Relaxed structures from a DFT study of the reaction Te (adatom) + Ge (top layer) → Te (top layer) + Ge (adatom) (incorporation of an adatom) on clean Ge(001)-2×1

They can include metastable forms and reference structures, such as a clean host or a free molecule. Learned potentials proposed many of the starting structures, and made any amorphous part.

A slab (Ge112H32Te), relaxed in r2SCAN+rVV10 with the first 64 atoms held:
145
Lattice="16.001 0 0 0 16.001 0 0 0 25" pbc="T T F"
H 2 0.829 6
H 6 0.829 6
H 10.001 0.829 6
H 14.001 0.829 6
H 2 3.171 6
H 6 3.171 6
H 10.001 3.171 6
H 14.001 3.171 6
H 2 4.829 6
H 6 4.829 6
H 10.001 4.829 6
H 14.001 4.829 6
H 2 7.171 6
H 6 7.171 6
H 10.001 7.171 6
H 14.001 7.171 6
H 2 8.83 6
H 6 8.83 6
H 10.001 8.83 6
H 14.001 8.83 6
H 2 11.172 6
H 6 11.172 6
H 10.001 11.172 6
H 14.001 11.172 6
H 2 12.83 6
H 6 12.83 6
H 10.001 12.83 6
H 14.001 12.83 6
H 2 15.172 6
H 6 15.172 6
H 10.001 15.172 6
H 14.001 15.172 6
Ge 2 2 7
Ge 6 2 7
Ge 10.001 2 7
Ge 14.001 2 7
Ge 2 6 7
Ge 6 6 7
Ge 10.001 6 7
Ge 14.001 6 7
Ge 2 10.001 7
Ge 6 10.001 7
Ge 10.001 10.001 7
Ge 14.001 10.001 7
Ge 2 14.001 7
Ge 6 14.001 7
Ge 10.001 14.001 7
Ge 14.001 14.001 7
Ge 0 2 8.414
Ge 4 2 8.414
Ge 8.001 2 8.414
Ge 12.001 2 8.414
Ge 0 6 8.414
Ge 4 6 8.414
Ge 8.001 6 8.414
Ge 12.001 6 8.414
Ge 0 10.001 8.414
Ge 4 10.001 8.414
Ge 8.001 10.001 8.414
Ge 12.001 10.001 8.414
Ge 0 14.001 8.414
Ge 4 14.001 8.414
Ge 8.001 14.001 8.414
Ge 12.001 14.001 8.414
Ge 4.019 -0.002 9.831
Ge 12.001 -0.001 9.835
Ge 4.051 3.999 9.821
Ge 7.99 4.005 9.829
Ge 12.055 4.001 9.83
Ge 15.972 4.003 9.835
Ge 4.013 8 9.821
Ge 7.948 7.998 9.818
Ge 12.025 8 9.811
Ge 15.963 7.989 9.804
Ge 0.003 12.01 9.813
Ge 4.061 12.003 9.82
Ge 7.983 12.007 9.826
Ge 12.051 12.002 9.814
Ge 7.954 15.996 9.843
Ge 15.929 15.997 9.833
Ge 1.966 0 11.145
Ge 2.022 3.998 11.148
Ge 1.974 7.999 11.148
Ge 9.987 8.017 11.132
Ge 2.035 12.004 11.149
Ge 10.028 12.047 11.148
Ge 10.029 4.018 11.167
Ge 9.979 15.984 11.198
Ge 6.023 3.985 11.323
Ge 5.975 8.011 11.313
Ge 14 7.967 11.282
Ge 6.018 12.018 11.328
Ge 14.036 12.025 11.282
Ge 5.978 15.985 11.343
Ge 13.953 15.989 11.345
Ge 14.008 3.999 11.355
Ge 1.992 1.999 12.536
Ge 10.001 2.017 12.55
Ge 1.991 5.998 12.536
Ge 10.066 6.044 12.528
Ge 1.977 10 12.536
Ge 9.913 10.027 12.475
Ge 1.998 14.004 12.541
Ge 9.977 13.988 12.618
Ge 14.054 9.996 12.651
Ge 5.993 1.992 12.797
Ge 13.986 1.989 12.81
Ge 5.94 6.004 12.758
Ge 13.981 6.012 12.819
Ge 5.962 10.001 12.773
Ge 6.034 13.998 12.827
Ge 13.981 13.975 12.813
Ge 11.924 9.936 13.837
Ge 8.094 5.951 13.988
Ge 8.073 10.242 14.045
Ge 8.077 1.818 14.143
Ge 0.081 1.862 14.134
Ge 3.902 2.119 14.13
Ge 3.89 5.869 14.149
Ge 0.08 6.127 14.133
Ge 0.047 9.872 14.123
Ge 3.89 10.129 14.128
Ge 3.92 13.86 14.128
Ge 0.078 14.125 14.128
Ge 11.893 2.097 14.152
Ge 11.879 5.931 14.188
Ge 11.918 13.838 14.232
Ge 8.111 13.939 14.193
Ge 0.978 3.993 14.92
Ge 2.988 8.005 14.921
Ge 0.962 11.993 14.916
Ge 3.012 15.983 14.918
Ge 9.047 3.899 14.968
Ge 10.944 15.967 14.961
Ge 11.005 11.805 15.412
Ge 11.387 8.077 15.451
Te 8.604 8.036 15.561
Ge 0.588 8.006 15.744
Ge 3.358 11.995 15.746
Ge 8.565 15.919 15.709
Ge 0.62 15.992 15.745
Ge 3.368 3.985 15.751
Ge 11.424 3.996 15.763
Ge 8.474 11.995 15.762
Ge 12.59 10.137 16.332

A slab (Ge112H32Te), relaxed in r2SCAN+rVV10 with the first 64 atoms held:
145
Lattice="16.001 0 0 0 16.001 0 0 0 25" pbc="T T F"
H 2 0.829 6
H 6 0.829 6
H 10.001 0.829 6
H 14.001 0.829 6
H 2 3.171 6
H 6 3.171 6
H 10.001 3.171 6
H 14.001 3.171 6
H 2 4.829 6
H 6 4.829 6
H 10.001 4.829 6
H 14.001 4.829 6
H 2 7.171 6
H 6 7.171 6
H 10.001 7.171 6
H 14.001 7.171 6
H 2 8.83 6
H 6 8.83 6
H 10.001 8.83 6
H 14.001 8.83 6
H 2 11.172 6
H 6 11.172 6
H 10.001 11.172 6
H 14.001 11.172 6
H 2 12.83 6
H 6 12.83 6
H 10.001 12.83 6
H 14.001 12.83 6
H 2 15.172 6
H 6 15.172 6
H 10.001 15.172 6
H 14.001 15.172 6
Ge 2 2 7
Ge 6 2 7
Ge 10.001 2 7
Ge 14.001 2 7
Ge 2 6 7
Ge 6 6 7
Ge 10.001 6 7
Ge 14.001 6 7
Ge 2 10.001 7
Ge 6 10.001 7
Ge 10.001 10.001 7
Ge 14.001 10.001 7
Ge 2 14.001 7
Ge 6 14.001 7
Ge 10.001 14.001 7
Ge 14.001 14.001 7
Ge 0 2 8.414
Ge 4 2 8.414
Ge 8.001 2 8.414
Ge 12.001 2 8.414
Ge 0 6 8.414
Ge 4 6 8.414
Ge 8.001 6 8.414
Ge 12.001 6 8.414
Ge 0 10.001 8.414
Ge 4 10.001 8.414
Ge 8.001 10.001 8.414
Ge 12.001 10.001 8.414
Ge 0 14.001 8.414
Ge 4 14.001 8.414
Ge 8.001 14.001 8.414
Ge 12.001 14.001 8.414
Ge 4.019 0.001 9.831
Ge 7.954 0.005 9.843
Ge 12.001 0 9.835
Ge 15.93 0.004 9.832
Ge 0.001 3.992 9.813
Ge 4.06 3.998 9.82
Ge 7.981 3.994 9.825
Ge 12.051 3.999 9.814
Ge 4.013 8 9.82
Ge 7.948 8.003 9.818
Ge 12.026 8 9.81
Ge 15.963 8.012 9.804
Ge 4.051 12.002 9.821
Ge 7.99 11.996 9.83
Ge 12.054 12 9.83
Ge 15.972 11.999 9.835
Ge 1.966 0.002 11.145
Ge 2.034 4 11.15
Ge 10.026 3.956 11.146
Ge 1.974 8.002 11.148
Ge 9.987 7.984 11.13
Ge 2.022 12.005 11.147
Ge 9.979 0.017 11.199
Ge 10.029 11.984 11.169
Ge 5.977 0.017 11.343
Ge 13.954 0.011 11.346
Ge 6.017 3.983 11.328
Ge 14.036 3.976 11.282
Ge 5.975 7.989 11.313
Ge 14 8.034 11.282
Ge 6.023 12.015 11.322
Ge 14.007 12.001 11.356
Ge 1.998 1.999 12.539
Ge 1.976 6.003 12.539
Ge 9.913 5.976 12.475
Ge 1.994 10.004 12.533
Ge 10.068 9.957 12.527
Ge 1.993 14.004 12.538
Ge 9.977 2.015 12.614
Ge 9.999 13.984 12.555
Ge 14.053 6.005 12.65
Ge 6.034 2.003 12.828
Ge 13.982 2.024 12.812
Ge 5.962 5.999 12.773
Ge 5.94 9.996 12.758
Ge 13.982 9.988 12.821
Ge 5.991 14.008 12.795
Ge 13.985 14.011 12.81
Ge 11.923 6.068 13.836
Ge 8.074 5.759 14.046
Ge 8.096 10.05 13.985
Ge 0.079 1.872 14.128
Ge 3.918 2.14 14.127
Ge 3.891 5.87 14.129
Ge 0.046 6.126 14.124
Ge 0.083 9.87 14.132
Ge 3.889 10.131 14.148
Ge 3.903 13.881 14.132
Ge 0.08 14.135 14.135
Ge 8.072 14.182 14.144
Ge 8.113 2.062 14.191
Ge 11.915 2.161 14.227
Ge 11.878 10.07 14.189
Ge 11.894 13.903 14.156
Ge 3.013 0.016 14.919
Ge 0.963 4.003 14.915
Ge 2.989 7.993 14.921
Ge 0.976 12.004 14.922
Ge 10.944 0.032 14.963
Ge 9.047 12.102 14.966
Ge 11.006 4.196 15.406
Ge 11.387 7.924 15.454
Te 8.601 7.969 15.561
Ge 0.621 0.006 15.745
Ge 8.563 0.082 15.708
Ge 3.358 4.004 15.745
Ge 0.589 7.991 15.744
Ge 8.477 4.005 15.763
Ge 3.367 12.015 15.751
Ge 11.422 12.004 15.764
Ge 12.589 5.862 16.33

A slab (Ge112H32Te), relaxed in r2SCAN+rVV10 with the first 64 atoms held:
145
Lattice="16.001 0 0 0 16.001 0 0 0 25" pbc="T T F"
H 2 0.829 6
H 6 0.829 6
H 10.001 0.829 6
H 14.001 0.829 6
H 2 3.171 6
H 6 3.171 6
H 10.001 3.171 6
H 14.001 3.171 6
H 2 4.829 6
H 6 4.829 6
H 10.001 4.829 6
H 14.001 4.829 6
H 2 7.171 6
H 6 7.171 6
H 10.001 7.171 6
H 14.001 7.171 6
H 2 8.83 6
H 6 8.83 6
H 10.001 8.83 6
H 14.001 8.83 6
H 2 11.172 6
H 6 11.172 6
H 10.001 11.172 6
H 14.001 11.172 6
H 2 12.83 6
H 6 12.83 6
H 10.001 12.83 6
H 14.001 12.83 6
H 2 15.172 6
H 6 15.172 6
H 10.001 15.172 6
H 14.001 15.172 6
Ge 2 2 7
Ge 6 2 7
Ge 10.001 2 7
Ge 14.001 2 7
Ge 2 6 7
Ge 6 6 7
Ge 10.001 6 7
Ge 14.001 6 7
Ge 2 10.001 7
Ge 6 10.001 7
Ge 10.001 10.001 7
Ge 14.001 10.001 7
Ge 2 14.001 7
Ge 6 14.001 7
Ge 10.001 14.001 7
Ge 14.001 14.001 7
Ge 0 2 8.414
Ge 4 2 8.414
Ge 8.001 2 8.414
Ge 12.001 2 8.414
Ge 0 6 8.414
Ge 4 6 8.414
Ge 8.001 6 8.414
Ge 12.001 6 8.414
Ge 0 10.001 8.414
Ge 4 10.001 8.414
Ge 8.001 10.001 8.414
Ge 12.001 10.001 8.414
Ge 0 14.001 8.414
Ge 4 14.001 8.414
Ge 8.001 14.001 8.414
Ge 12.001 14.001 8.414
Ge 4.021 0.001 9.83
Ge 7.944 -0.001 9.822
Ge 15.942 0 9.824
Ge 4.055 3.998 9.822
Ge 7.987 4.002 9.826
Ge 12.051 4 9.827
Ge 15.98 4 9.827
Ge 4 8.003 9.817
Ge 7.955 7.998 9.821
Ge 12.022 7.997 9.823
Ge 15.938 8.004 9.818
Ge 4.057 12.001 9.821
Ge 7.995 12.003 9.826
Ge 12.058 12.003 9.829
Ge 15.976 12.001 9.83
Ge 12.022 15.997 9.815
Ge 1.971 0 11.146
Ge 9.983 0.003 11.13
Ge 2.026 4 11.145
Ge 1.962 8.003 11.148
Ge 2.027 12.004 11.144
Ge 10.022 4.013 11.162
Ge 9.982 7.985 11.152
Ge 10.029 11.994 11.164
Ge 5.983 0.005 11.338
Ge 13.973 -0.001 11.326
Ge 6.025 3.991 11.324
Ge 14.016 4.014 11.331
Ge 5.97 8.007 11.294
Ge 13.981 8.022 11.324
Ge 6.031 12.012 11.319
Ge 14.018 11.995 11.345
Ge 2.003 2 12.536
Ge 9.972 1.998 12.511
Ge 1.992 6 12.534
Ge 1.99 10.006 12.535
Ge 10.079 9.98 12.522
Ge 2.001 14.002 12.536
Ge 10 14.012 12.533
Ge 10.051 5.999 12.556
Ge 5.95 6.021 12.748
Ge 6.022 2.002 12.811
Ge 14.011 2.004 12.783
Ge 13.994 6.022 12.775
Ge 5.954 9.997 12.761
Ge 13.953 10.005 12.821
Ge 6.004 14 12.797
Ge 13.999 14.007 12.796
Ge 8.08 5.898 13.998
Ge 8.107 10.014 14
Ge 0.091 1.871 14.134
Ge 8.143 1.884 14.127
Ge 11.89 2.024 14.084
Ge 3.921 2.134 14.128
Ge 3.901 5.875 14.131
Ge 0.074 6.134 14.12
Ge 11.923 6.136 14.126
Ge 0.067 9.874 14.12
Ge 3.897 10.135 14.141
Ge 3.914 13.874 14.131
Ge 11.908 13.87 14.137
Ge 0.088 14.132 14.131
Ge 8.092 14.142 14.137
Ge 11.867 9.963 14.184
Ge 3.023 0.006 14.917
Ge 0.981 4.008 14.913
Ge 2.997 8.003 14.918
Ge 0.978 11.997 14.916
Ge 9.077 12.056 14.955
Ge 10.945 15.957 14.966
Ge 8.538 3.949 15.439
Ge 11.463 4.056 15.393
Te 8.673 7.972 15.626
Ge 0.631 -0.001 15.745
Ge 3.377 4.001 15.745
Ge 0.607 8.005 15.736
Ge 11.446 11.952 15.702
Ge 8.554 0.015 15.77
Ge 11.503 8.016 15.773
Ge 3.372 12.01 15.751
Ge 9.988 5.116 16.965
